Relaxed structures: P63/mmc Ta2AlC(0001) on Cmcm ZrTe5(010)

14 cells of Ta2AlC(0001) on 2 of ZrTe5(010), with [5-4-10] along [100]; the film is strained by −1.1% and −2.7% in the plane and +1.7% along its normal. The learned potential PET-MAD placed the film on the substrate, for up to three pairs of terminations. DFT then relaxed up to 6 Å on each side of the interface, with the rest of the substrate held and the rest of the film rigid, and the same atoms of each slab alone.

The interface (28 Al, 28 C, 56 Ta, 40 Te and 8 Zr atoms), relaxed in r2SCAN+rVV10:
160
Lattice="8.0318 0 0 0 13.6843 0 0 0 40.32" pbc="T T F"
Te 2.003 2.036 6.515
Te 6.019 2.036 6.515
Te 2 4.793 6.506
Te 6.016 4.793 6.506
Te 4.014 10.272 7.911
Te 8.03 10.272 7.911
Zr 4.009 3.423 8.204
Zr 8.025 3.423 8.204
Te 2.003 7.713 8.6
Te 6.019 7.713 8.6
Te 2.001 12.814 8.602
Te 6.017 12.814 8.602
Te 4.013 0.89 9.781
Te 8.029 0.89 9.781
Te 4.011 5.956 9.776
Te 8.026 5.956 9.776
Zr 2.009 10.264 10.142
Zr 6.025 10.264 10.142
Te 2.003 3.431 10.428
Te 6.019 3.431 10.428
Te 0 8.884 11.832
Te 4.016 8.884 11.832
Te 0 11.642 11.832
Te 4.016 11.642 11.832
Te 0 2.042 13.885
Te 4.016 2.042 13.885
Te 0 4.8 13.885
Te 4.016 4.8 13.885
Zr 2.014 3.424 15.439
Zr 6.026 3.428 15.392
Te 6.114 10.367 16.345
Te 2.079 10.335 16.363
Te 0.138 12.536 16.406
Te 4.04 13.085 16.644
Te 0.104 7.185 16.69
Te 4.18 8.23 16.854
Te 6.084 1.315 17.192
Te 2.119 1.482 17.412
Te 6.128 5.318 17.444
Te 2.071 5.36 17.526
Zr 0.058 10.413 18.604
Zr 4.159 10.713 18.704
Te 1.956 12.387 19.64
Te 6.239 8.37 19.707
Te 2.126 8.614 19.668
Te 6.335 12.716 19.677
Te 7.904 2.68 19.8
Te 4.316 3.439 19.834
Ta 7.138 0.872 21.947
Ta 0.232 8.764 21.895
Ta 2.563 10.659 21.871
Ta 7.747 11.655 21.918
Ta 1.425 2.885 22.014
Ta 6.525 3.874 21.962
Ta 0.824 5.819 22.033
Ta 5.989 6.799 22.008
Ta 3.104 7.724 22.042
Ta 5.378 9.754 21.982
Ta 4.816 12.624 21.994
Ta 1.99 13.638 22.038
Ta 4.237 1.834 22.054
Ta 3.656 4.879 22.055
C 0.798 1.241 23.236
C 5.984 2.209 23.195
C 0.237 4.171 23.225
C 7.693 7.118 23.233
C 4.835 8.104 23.246
C 1.956 9.06 23.228
C 7.114 10.038 23.202
C 1.394 11.977 23.22
C 6.537 12.935 23.217
C 3.675 0.223 23.306
C 3.138 3.194 23.265
C 5.385 5.152 23.262
C 2.498 6.143 23.316
C 4.226 11.01 23.254
Ta 5.407 0.57 24.526
Ta 2.517 1.554 24.548
Ta 7.682 2.532 24.503
Ta 4.834 3.5 24.528
Ta 1.943 4.488 24.546
Ta 7.11 5.458 24.517
Ta 1.358 7.441 24.533
Ta 6.538 8.403 24.529
Ta 3.666 9.376 24.525
Ta 0.792 10.346 24.494
Ta 5.962 11.323 24.512
Ta 3.079 12.289 24.537
Ta 0.223 13.28 24.506
Ta 4.252 6.451 24.55
Al 7.101 0.899 26.781
Al 4.233 1.877 26.781
Al 1.364 2.854 26.781
Al 6.527 3.832 26.781
Al 3.659 4.809 26.781
Al 0.79 5.787 26.781
Al 5.954 6.764 26.781
Al 3.085 7.742 26.781
Al 0.217 8.719 26.781
Al 5.38 9.697 26.781
Al 2.511 10.674 26.781
Al 7.675 11.651 26.781
Al 4.806 12.629 26.781
Al 1.938 13.606 26.781
Ta 5.386 0.578 29.033
Ta 2.518 1.556 29.033
Ta 7.681 2.533 29.033
Ta 4.813 3.51 29.033
Ta 1.944 4.488 29.033
Ta 7.107 5.465 29.033
Ta 4.239 6.443 29.033
Ta 1.37 7.42 29.033
Ta 6.534 8.398 29.033
Ta 3.665 9.375 29.033
Ta 0.797 10.353 29.033
Ta 5.96 11.33 29.033
Ta 3.091 12.307 29.033
Ta 0.223 13.285 29.033
C 3.669 0.254 30.324
C 0.801 1.231 30.324
C 5.964 2.208 30.324
C 3.095 3.186 30.324
C 0.227 4.163 30.324
C 5.39 5.141 30.324
C 2.522 6.118 30.324
C 7.685 7.096 30.324
C 4.817 8.073 30.324
C 1.948 9.051 30.324
C 7.111 10.028 30.324
C 4.243 11.005 30.324
C 1.374 11.983 30.324
C 6.538 12.96 30.324
Ta 7.114 0.909 31.599
Ta 4.246 1.887 31.599
Ta 1.377 2.864 31.599
Ta 6.541 3.842 31.599
Ta 3.672 4.819 31.599
Ta 0.804 5.796 31.599
Ta 5.967 6.774 31.599
Ta 3.099 7.751 31.599
Ta 0.23 8.729 31.599
Ta 5.393 9.706 31.599
Ta 2.525 10.684 31.599
Ta 7.688 11.661 31.599
Ta 4.82 12.639 31.599
Ta 1.951 13.616 31.599
Al 5.402 0.584 33.842
Al 2.533 1.561 33.842
Al 7.697 2.538 33.842
Al 4.828 3.516 33.842
Al 1.96 4.493 33.842
Al 7.123 5.471 33.842
Al 4.255 6.448 33.842
Al 1.386 7.426 33.842
Al 6.549 8.403 33.842
Al 3.681 9.381 33.842
Al 0.812 10.358 33.842
Al 5.976 11.335 33.842
Al 3.107 12.313 33.842
Al 0.239 13.29 33.842

The strained slab of P63/mmc Ta2AlC(0001) alone (28 Al, 28 C and 56 Ta atoms), relaxed in r2SCAN+rVV10:
112
Lattice="8.0318 0 0 0 13.6843 0 0 0 25.6" pbc="T T F"
Ta 2.003 0.021 6.912
Ta 7.167 0.998 6.912
Ta 4.298 1.976 6.912
Ta 1.429 2.953 6.912
Ta 6.593 3.931 6.912
Ta 3.724 4.908 6.912
Ta 0.856 5.886 6.912
Ta 6.019 6.863 6.912
Ta 3.151 7.84 6.912
Ta 0.282 8.818 6.912
Ta 5.445 9.795 6.912
Ta 2.577 10.773 6.912
Ta 7.74 11.75 6.912
Ta 4.872 12.728 6.912
C 3.714 0.343 8.146
C 0.846 1.32 8.146
C 6.009 2.297 8.146
C 3.14 3.275 8.146
C 0.272 4.252 8.146
C 5.435 5.23 8.146
C 2.567 6.207 8.146
C 7.73 7.185 8.146
C 4.861 8.162 8.146
C 1.993 9.139 8.146
C 7.156 10.117 8.146
C 4.288 11.094 8.146
C 1.419 12.072 8.146
C 6.582 13.049 8.146
Ta 5.426 0.662 9.424
Ta 2.557 1.64 9.424
Ta 7.72 2.617 9.424
Ta 4.852 3.595 9.424
Ta 1.983 4.572 9.424
Ta 7.147 5.55 9.424
Ta 4.278 6.527 9.424
Ta 1.41 7.505 9.424
Ta 6.573 8.482 9.424
Ta 3.704 9.46 9.424
Ta 0.836 10.437 9.424
Ta 5.999 11.415 9.424
Ta 3.131 12.392 9.424
Ta 0.262 13.369 9.424
Al 1.979 0.006 11.687
Al 7.142 0.983 11.687
Al 4.274 1.961 11.687
Al 1.405 2.938 11.687
Al 6.568 3.916 11.687
Al 3.7 4.893 11.687
Al 0.831 5.871 11.687
Al 5.995 6.848 11.687
Al 3.126 7.825 11.687
Al 0.258 8.803 11.687
Al 5.421 9.78 11.687
Al 2.552 10.758 11.687
Al 7.716 11.735 11.687
Al 4.847 12.713 11.687
Ta 5.427 0.662 13.939
Ta 2.559 1.639 13.939
Ta 7.722 2.617 13.939
Ta 4.854 3.594 13.939
Ta 1.985 4.572 13.939
Ta 7.148 5.549 13.939
Ta 4.28 6.527 13.939
Ta 1.411 7.504 13.939
Ta 6.575 8.482 13.939
Ta 3.706 9.459 13.939
Ta 0.838 10.437 13.939
Ta 6.001 11.414 13.939
Ta 3.132 12.391 13.939
Ta 0.264 13.369 13.939
C 3.71 0.338 15.229
C 0.842 1.315 15.229
C 6.005 2.292 15.229
C 3.136 3.27 15.229
C 0.268 4.247 15.229
C 5.431 5.225 15.229
C 2.563 6.202 15.229
C 7.726 7.18 15.229
C 4.857 8.157 15.229
C 1.989 9.134 15.229
C 7.152 10.112 15.229
C 4.284 11.089 15.229
C 1.415 12.067 15.229
C 6.579 13.044 15.229
Ta 1.992 0.016 16.505
Ta 7.155 0.993 16.505
Ta 4.287 1.971 16.505
Ta 1.418 2.948 16.505
Ta 6.582 3.926 16.505
Ta 3.713 4.903 16.505
Ta 0.845 5.88 16.505
Ta 6.008 6.858 16.505
Ta 3.139 7.835 16.505
Ta 0.271 8.813 16.505
Ta 5.434 9.79 16.505
Ta 2.566 10.768 16.505
Ta 7.729 11.745 16.505
Ta 4.861 12.723 16.505
Al 5.443 0.667 18.748
Al 2.574 1.645 18.748
Al 7.738 2.622 18.748
Al 4.869 3.6 18.748
Al 2.001 4.577 18.748
Al 7.164 5.555 18.748
Al 4.295 6.532 18.748
Al 1.427 7.51 18.748
Al 6.59 8.487 18.748
Al 3.722 9.464 18.748
Al 0.853 10.442 18.748
Al 6.016 11.419 18.748
Al 3.148 12.397 18.748
Al 0.28 13.374 18.748

The interface (28 Al, 28 C, 56 Ta, 40 Te and 8 Zr atoms), relaxed in r2SCAN+rVV10:
160
Lattice="8.0318 0 0 0 13.6843 0 0 0 40.32" pbc="T T F"
Te 2 4.793 6.747
Te 6.016 4.793 6.747
Te 2.003 2.036 6.756
Te 6.019 2.036 6.756
Te 4.014 10.272 8.153
Te 8.03 10.272 8.153
Zr 4.009 3.423 8.445
Zr 8.025 3.423 8.445
Te 2.003 7.713 8.841
Te 6.019 7.713 8.841
Te 2.001 12.814 8.844
Te 6.017 12.814 8.844
Te 4.013 0.89 10.022
Te 8.029 0.89 10.022
Te 4.011 5.956 10.017
Te 8.026 5.956 10.017
Zr 2.009 10.264 10.383
Zr 6.025 10.264 10.383
Te 2.003 3.431 10.669
Te 6.019 3.431 10.669
Te 0 8.884 12.073
Te 4.016 8.884 12.073
Te 0 11.642 12.073
Te 4.016 11.642 12.073
Te 0 2.042 14.126
Te 4.016 2.042 14.126
Te 0 4.8 14.126
Te 4.016 4.8 14.126
Te 5.848 10.237 15.597
Te 2.059 10.348 15.557
Zr 2.006 3.429 15.772
Zr 6.022 3.402 15.771
Te 7.93 7.694 16.092
Te 3.936 7.705 16.24
Te 0.039 12.875 16.207
Te 4.009 12.771 16.314
Te 1.968 5.889 17.331
Te 1.999 1.04 17.442
Te 6.009 0.958 17.394
Te 6.032 5.826 17.374
Zr 7.984 10.249 17.483
Zr 3.882 10.181 17.871
Te 8.015 3.434 18.05
Te 4.017 3.476 18.058
Te 6.141 11.685 19.226
Te 1.522 8.624 19.347
Te 2.094 12.109 19.74
Te 5.369 8.218 19.756
Al 6.077 0.795 21.741
Al 2.516 4.546 21.746
Al 1.475 10.363 21.733
Al 3.197 1.751 21.763
Al 0.33 2.616 21.772
Al 5.486 3.579 21.774
Al 7.791 5.479 21.771
Al 4.838 6.473 21.811
Al 1.953 7.422 21.757
Al 7.141 8.469 21.815
Al 6.583 11.426 21.79
Al 3.734 12.447 21.834
Al 0.839 13.492 21.794
Al 4.313 9.456 21.876
Ta 7.762 10.119 23.929
Ta 4.331 0.383 23.987
Ta 1.462 1.343 24.021
Ta 6.62 2.314 24.03
Ta 3.744 3.292 24.016
Ta 0.866 4.242 24.029
Ta 6.035 5.217 24.011
Ta 3.153 6.187 23.995
Ta 0.294 7.165 23.978
Ta 5.458 8.136 24.029
Ta 2.588 9.125 23.952
Ta 4.893 11.11 23.961
Ta 2.019 12.1 24.007
Ta 7.188 13.078 23.967
C 0.874 8.83 25.244
C 6.047 9.811 25.245
C 3.174 10.78 25.246
C 0.298 11.759 25.243
C 2.615 0.04 25.273
C 7.771 1.01 25.286
C 4.902 1.992 25.291
C 2.035 2.967 25.303
C 7.189 3.947 25.308
C 4.319 4.926 25.296
C 1.45 5.897 25.285
C 6.624 6.865 25.282
C 3.733 7.848 25.268
C 5.473 12.744 25.253
Ta 7.199 8.522 26.541
Ta 4.327 9.499 26.54
Ta 1.457 10.465 26.532
Ta 6.627 11.446 26.532
Ta 3.761 12.422 26.54
Ta 6.053 0.687 26.563
Ta 3.185 1.668 26.565
Ta 0.311 2.65 26.576
Ta 5.475 3.629 26.573
Ta 2.605 4.61 26.571
Ta 7.771 5.59 26.569
Ta 4.899 6.567 26.563
Ta 2.031 7.546 26.551
Ta 0.888 13.394 26.552
Al 4.342 0.369 28.8
Al 1.473 1.347 28.8
Al 6.637 2.324 28.8
Al 3.768 3.302 28.8
Al 0.9 4.279 28.8
Al 6.063 5.257 28.8
Al 3.194 6.234 28.8
Al 0.326 7.212 28.8
Al 5.489 8.189 28.8
Al 2.621 9.166 28.8
Al 7.784 10.144 28.8
Al 4.915 11.121 28.8
Al 2.047 12.099 28.8
Al 7.21 13.076 28.8
Ta 6.055 0.694 31.038
Ta 3.187 1.671 31.038
Ta 0.318 2.648 31.038
Ta 5.481 3.626 31.038
Ta 2.613 4.603 31.038
Ta 7.776 5.581 31.038
Ta 4.908 6.558 31.038
Ta 2.039 7.536 31.038
Ta 7.203 8.513 31.038
Ta 4.334 9.491 31.038
Ta 1.466 10.468 31.038
Ta 6.629 11.445 31.038
Ta 3.76 12.423 31.038
Ta 0.892 13.4 31.038
C 2.609 0.039 32.339
C 7.772 1.016 32.339
C 4.904 1.994 32.339
C 2.035 2.971 32.339
C 7.199 3.949 32.339
C 4.33 4.926 32.339
C 1.462 5.904 32.339
C 6.625 6.881 32.339
C 3.756 7.859 32.339
C 0.888 8.836 32.339
C 6.051 9.813 32.339
C 3.183 10.791 32.339
C 0.314 11.768 32.339
C 5.477 12.746 32.339
Ta 4.327 0.365 33.636
Ta 1.459 1.342 33.636
Ta 6.622 2.32 33.636
Ta 3.754 3.297 33.636
Ta 0.885 4.274 33.636
Ta 6.048 5.252 33.636
Ta 3.18 6.229 33.636
Ta 0.311 7.207 33.636
Ta 5.475 8.184 33.636
Ta 2.606 9.162 33.636
Ta 7.769 10.139 33.636
Ta 4.901 11.117 33.636
Ta 2.033 12.094 33.636
Ta 7.196 13.072 33.636

The strained slab of P63/mmc Ta2AlC(0001) alone (28 Al, 28 C and 56 Ta atoms), relaxed in r2SCAN+rVV10:
112
Lattice="8.0318 0 0 0 13.6843 0 0 0 25.6" pbc="T T F"
Al 6.019 0.643 6.867
Al 3.15 1.62 6.868
Al 0.282 2.598 6.868
Al 5.445 3.575 6.868
Al 2.576 4.553 6.867
Al 7.74 5.53 6.868
Al 4.871 6.508 6.869
Al 2.003 7.485 6.867
Al 7.166 8.463 6.867
Al 4.298 9.441 6.868
Al 1.429 10.419 6.868
Al 6.592 11.396 6.868
Al 3.724 12.373 6.867
Al 0.856 13.35 6.867
Ta 4.299 0.312 9.112
Ta 1.431 1.29 9.112
Ta 6.594 2.267 9.112
Ta 3.725 3.244 9.112
Ta 0.857 4.222 9.112
Ta 6.02 5.199 9.112
Ta 3.152 6.176 9.112
Ta 0.283 7.154 9.112
Ta 5.447 8.131 9.112
Ta 2.578 9.109 9.112
Ta 7.741 10.086 9.112
Ta 4.873 11.064 9.112
Ta 2.004 12.041 9.112
Ta 7.168 13.019 9.112
C 7.749 0.975 10.391
C 4.88 1.953 10.391
C 2.012 2.93 10.391
C 7.175 3.907 10.391
C 4.307 4.885 10.391
C 1.438 5.862 10.391
C 6.601 6.84 10.391
C 3.733 7.817 10.391
C 0.864 8.795 10.391
C 6.028 9.772 10.391
C 3.159 10.749 10.391
C 0.291 11.727 10.391
C 5.454 12.705 10.391
C 2.586 13.682 10.391
Ta 6.033 0.658 11.678
Ta 3.164 1.636 11.678
Ta 0.296 2.613 11.678
Ta 5.459 3.591 11.678
Ta 2.59 4.568 11.678
Ta 7.754 5.546 11.678
Ta 4.885 6.523 11.678
Ta 2.017 7.5 11.678
Ta 7.18 8.478 11.678
Ta 4.312 9.455 11.678
Ta 1.443 10.433 11.678
Ta 6.606 11.41 11.678
Ta 3.738 12.388 11.678
Ta 0.869 13.365 11.678
Al 4.322 0.329 13.919
Al 1.453 1.306 13.919
Al 6.616 2.284 13.919
Al 3.748 3.261 13.919
Al 0.879 4.239 13.919
Al 6.043 5.216 13.919
Al 3.174 6.194 13.919
Al 0.306 7.171 13.919
Al 5.469 8.149 13.919
Al 2.6 9.126 13.919
Al 7.764 10.104 13.919
Al 4.895 11.081 13.919
Al 2.027 12.058 13.919
Al 7.19 13.036 13.919
Ta 6.035 0.653 16.157
Ta 3.166 1.631 16.157
Ta 0.298 2.608 16.157
Ta 5.461 3.585 16.157
Ta 2.593 4.563 16.157
Ta 7.756 5.54 16.157
Ta 4.888 6.518 16.157
Ta 2.019 7.495 16.157
Ta 7.182 8.473 16.157
Ta 4.314 9.45 16.157
Ta 1.445 10.428 16.157
Ta 6.609 11.405 16.157
Ta 3.74 12.383 16.157
Ta 0.872 13.36 16.157
C 7.752 0.976 17.458
C 4.883 1.953 17.458
C 2.015 2.931 17.458
C 7.178 3.908 17.458
C 4.31 4.886 17.458
C 1.441 5.863 17.458
C 6.604 6.84 17.458
C 3.736 7.818 17.458
C 0.868 8.795 17.458
C 6.031 9.773 17.458
C 3.162 10.75 17.458
C 0.294 11.728 17.458
C 5.457 12.705 17.458
C 2.589 13.683 17.458
Ta 4.307 0.324 18.756
Ta 1.439 1.302 18.756
Ta 6.602 2.279 18.756
Ta 3.733 3.257 18.756
Ta 0.865 4.234 18.756
Ta 6.028 5.212 18.756
Ta 3.16 6.189 18.756
Ta 0.291 7.166 18.756
Ta 5.454 8.144 18.756
Ta 2.586 9.121 18.756
Ta 7.749 10.099 18.756
Ta 4.881 11.076 18.756
Ta 2.012 12.054 18.756
Ta 7.176 13.031 18.756
